Relaxed surfaces of TbIr2Si2 (I4/mmm)

Miller indices refer to the conventional cell with roughly a = 4.1 Å, c = 9.9 Å. A slab's termination, or an adsorbate's site, needn't be the most stable one. Unless it was free, the lattice is the bulk crystal's, which may come from another functional.

A (001) slab (4 Ir, 4 Si and 2 Tb atoms), relaxed in RPBE with the first 6 atoms held:
10
Lattice="4.1027 0 0 0 4.1027 0 0 0 24.2145" pbc="T T F"
Tb 0 0 6.699
Si 2.051 2.051 7.569
Ir 2.051 0 8.955
Ir 0 2.051 8.955
Si 0 0 10.244
Tb 2.051 2.051 11.47
Si 0 0 12.741
Ir 2.051 0 13.965
Ir 0 2.051 13.965
Si 2.051 2.051 15.189

A (001) slab (4 Ir, 4 Si and 2 Tb atoms), relaxed in RPBE with the first 6 atoms held:
10
Lattice="4.1027 0 0 0 4.1027 0 0 0 24.2145" pbc="T T F"
Si 2.051 2.051 6.558
Ir 2.051 0 7.781
Ir 0 2.051 7.781
Si 0 0 9.018
Tb 2.051 2.051 10.244
Si 0 0 11.47
Ir 2.051 0 12.775
Ir 0 2.051 12.775
Si 2.051 2.051 14.157
Tb 0 0 15.025

A (001) slab with N added as an adsorbate (8 Ir, 1 N, 8 Si and 4 Tb atoms), relaxed in RPBE with the first 12 atoms held:
21
Lattice="4.1027 4.1027 0 -4.1027 4.1027 0 0 0 24.2145" pbc="T T F"
Si -2.051 2.051 6.558
Si 2.051 2.051 6.558
Ir 0 2.051 7.781
Ir -2.051 4.103 7.781
Ir 2.051 4.103 7.781
Ir 0 6.154 7.781
Si 0 0 9.018
Si 0 4.103 9.018
Tb -2.051 2.051 10.244
Tb 2.051 2.051 10.244
Si 0 0 11.47
Si 0 4.103 11.47
Ir -0.058 2.051 12.682
Ir -2.061 4.083 12.766
Ir 2.042 4.122 12.766
Ir 0.005 6.154 12.803
Si -2.036 6.154 14.02
Si 2.026 6.154 14.203
Tb 0.147 0.201 15.132
Tb 0.147 3.902 15.132
N 1.427 2.051 15.66

A (001) slab with N added as an adsorbate (8 Ir, 1 N, 8 Si and 4 Tb atoms), relaxed in RPBE with the first 12 atoms held:
21
Lattice="4.1027 4.1027 0 -4.1027 4.1027 0 0 0 24.2145" pbc="T T F"
Si -2.051 2.051 6.558
Si 2.051 2.051 6.558
Ir 0 2.051 7.781
Ir -2.051 4.103 7.781
Ir 2.051 4.103 7.781
Ir 0 6.154 7.781
Si 0 0 9.018
Si 0 4.103 9.018
Tb -2.051 2.051 10.244
Tb 2.051 2.051 10.244
Si 0 0 11.47
Si 0 4.103 11.47
Ir 2.057 4.142 12.719
Ir 0.039 6.16 12.719
Ir -0.016 2.053 12.786
Ir -2.049 4.087 12.786
Si 2.039 2.039 14.018
Si -2.04 2.062 14.207
Tb 0.033 4.136 15.074
Tb 3.91 3.91 15.168
N 2.349 2.349 15.695

A (001) slab with N added as an adsorbate (8 Ir, 1 N, 8 Si and 4 Tb atoms), relaxed in RPBE with the first 12 atoms held:
21
Lattice="4.1027 4.1027 0 -4.1027 4.1027 0 0 0 24.2145" pbc="T T F"
Si -2.051 2.051 6.558
Si 2.051 2.051 6.558
Ir 0 2.051 7.781
Ir -2.051 4.103 7.781
Ir 2.051 4.103 7.781
Ir 0 6.154 7.781
Si 0 0 9.018
Si 0 4.103 9.018
Tb -2.051 2.051 10.244
Tb 2.051 2.051 10.244
Si 0 0 11.47
Si 0 4.103 11.47
Ir -0.032 2.051 12.749
Ir -2.051 4.071 12.749
Ir 2.051 4.134 12.749
Ir 0.032 6.154 12.749
Si 2.051 2.051 14.011
Si -2.051 2.051 14.216
Tb 0 0 15.112
Tb 0 4.103 15.112
N 2.051 2.051 15.725

A (001) slab with O added as an adsorbate (8 Ir, 1 O, 8 Si and 4 Tb atoms), relaxed in RPBE with the first 12 atoms held:
21
Lattice="4.1027 4.1027 0 -4.1027 4.1027 0 0 0 24.2145" pbc="T T F"
Si -2.051 2.051 6.558
Si 2.051 2.051 6.558
Ir 0 2.051 7.781
Ir -2.051 4.103 7.781
Ir 2.051 4.103 7.781
Ir 0 6.154 7.781
Si 0 0 9.018
Si 0 4.103 9.018
Tb -2.051 2.051 10.244
Tb 2.051 2.051 10.244
Si 0 0 11.47
Si 0 4.103 11.47
Ir -0.041 2.051 12.717
Ir -2.056 4.083 12.805
Ir 2.047 4.122 12.805
Ir 0.02 6.154 12.851
Si -2.042 6.154 14.001
Si 2.047 6.154 14.254
Tb 0.092 0.172 15.049
Tb 0.092 3.931 15.049
O 1.539 2.051 15.652

A (001) slab with O added as an adsorbate (8 Ir, 1 O, 8 Si and 4 Tb atoms), relaxed in RPBE with the first 12 atoms held:
21
Lattice="4.1027 4.1027 0 -4.1027 4.1027 0 0 0 24.2145" pbc="T T F"
Si -2.051 2.051 6.558
Si 2.051 2.051 6.558
Ir 0 2.051 7.781
Ir -2.051 4.103 7.781
Ir 2.051 4.103 7.781
Ir 0 6.154 7.781
Si 0 0 9.018
Si 0 4.103 9.018
Tb -2.051 2.051 10.244
Tb 2.051 2.051 10.244
Si 0 0 11.47
Si 0 4.103 11.47
Ir -0.021 2.053 12.831
Ir -2.049 4.081 12.831
Ir 2.054 4.133 12.758
Ir 0.03 6.156 12.758
Si 2.046 2.046 14
Si 2.051 6.154 14.256
Tb 0.036 4.139 15.025
Tb 3.959 3.959 15.064
O 2.323 2.323 15.667

A (001) slab with O added as an adsorbate (8 Ir, 1 O, 8 Si and 4 Tb atoms), relaxed in RPBE with the first 12 atoms held:
21
Lattice="4.1027 4.1027 0 -4.1027 4.1027 0 0 0 24.2145" pbc="T T F"
Si -2.051 2.051 6.558
Si 2.051 2.051 6.558
Ir 0 2.051 7.781
Ir -2.051 4.103 7.781
Ir 2.051 4.103 7.781
Ir 0 6.154 7.781
Si 0 0 9.018
Si 0 4.103 9.018
Tb -2.051 2.051 10.244
Tb 2.051 2.051 10.244
Si 0 0 11.47
Si 0 4.103 11.47
Ir -0.027 2.051 12.793
Ir -2.051 4.076 12.793
Ir 2.051 4.13 12.793
Ir 0.027 6.154 12.793
Si 2.051 2.051 13.999
Si -2.051 2.051 14.258
Tb 0 0 15.039
Tb 0 4.103 15.039
O 2.051 2.051 15.688
